Relaxed crystal structures

Li2YAlO4 (I-42m), relaxed in r2SCAN:
{"group": "I-42m", "cell": {"a": 5.041, "c": 6.429}, "sites": [["Li", "4d", 0, 0.5, 0.25], ["Y", "2a", 0, 0, 0], ["Al", "2b", 0, 0, 0.5], ["O", "8i", 0.21, 0.21, 0.3532]]}

Li2YScO4 (P4122), relaxed in r2SCAN:
{"group": "P4_122", "cell": {"a": 6.093, "c": 9.795}, "sites": [["Sc", "4a", 0, 0.2444, 0], ["Y", "4b", 0.5, 0.7548, 0], ["Li", "4b", 0.5, 0.2509, 0], ["Li", "4a", 0, 0.7516, 0], ["O", "8d", 0.9958, 0.2401, 0.222], ["O", "8d", 0.5069, 0.7583, 0.2313]]}
